Relaxed structures: BeSnSb2

In BeSnSb2, a fraction x of the Sn atoms was replaced by Pb. Every composition used one cell of 8 atoms with 2 of these sites, and the atoms and the lattice relaxed.

BeSnSb2 (I-42d), relaxed in r2SCAN (VASP):
{"group": "I-42d", "cell": {"a": 6.084, "c": 12.216}, "sites": [["Be", "4a", 0, 0, 0], ["Sb", "8d", 0.1986, 0.75, 0.125], ["Sn", "4b", 0, 0, 0.5]]}

BeSnSb2 (I-42d), relaxed in PBEsol (VASP):
{"group": "I-42d", "cell": {"a": 6.037, "c": 12.14}, "sites": [["Be", "4a", 0, 0, 0], ["Sb", "8d", 0.1954, 0.75, 0.125], ["Sn", "4b", 0, 0, 0.5]]}

BeSnSb2 (I-42d), relaxed in vdW-DF2 (VASP):
{"group": "I-42d", "cell": {"a": 6.277, "c": 12.608}, "sites": [["Be", "4a", 0, 0, 0], ["Sb", "8d", 0.1932, 0.75, 0.125], ["Sn", "4b", 0, 0, 0.5]]}

Be2SnPbSb4 (I-4), relaxed in PBEsol (VASP):
{"group": "I-4", "cell": {"a": 6.066, "c": 12.248}, "sites": [["Be", "2a", 0, 0, 0], ["Be", "2c", 0, 0.5, 0.25], ["Pb", "2d", 0, 0.5, 0.75], ["Sb", "8g", 0.1887, 0.7434, 0.1225], ["Sn", "2b", 0, 0, 0.5]]}

Be2SnPbSb4 (I-4), relaxed in vdW-DF2 (VASP):
{"group": "I-4", "cell": {"a": 6.322, "c": 12.728}, "sites": [["Be", "2a", 0, 0, 0], ["Be", "2c", 0, 0.5, 0.25], ["Pb", "2d", 0, 0.5, 0.75], ["Sb", "8g", 0.186, 0.7432, 0.1225], ["Sn", "2b", 0, 0, 0.5]]}

BePbSb2 (I-42d), relaxed in PBEsol (VASP):
{"group": "I-42d", "cell": {"a": 6.104, "c": 12.335}, "sites": [["Be", "4a", 0, 0, 0], ["Pb", "4b", 0, 0, 0.5], ["Sb", "8d", 0.1821, 0.75, 0.125]]}

BePbSb2 (I-42d), relaxed in vdW-DF2 (VASP):
{"group": "I-42d", "cell": {"a": 6.375, "c": 12.82}, "sites": [["Be", "4a", 0, 0, 0], ["Pb", "4b", 0, 0, 0.5], ["Sb", "8d", 0.1785, 0.75, 0.125]]}
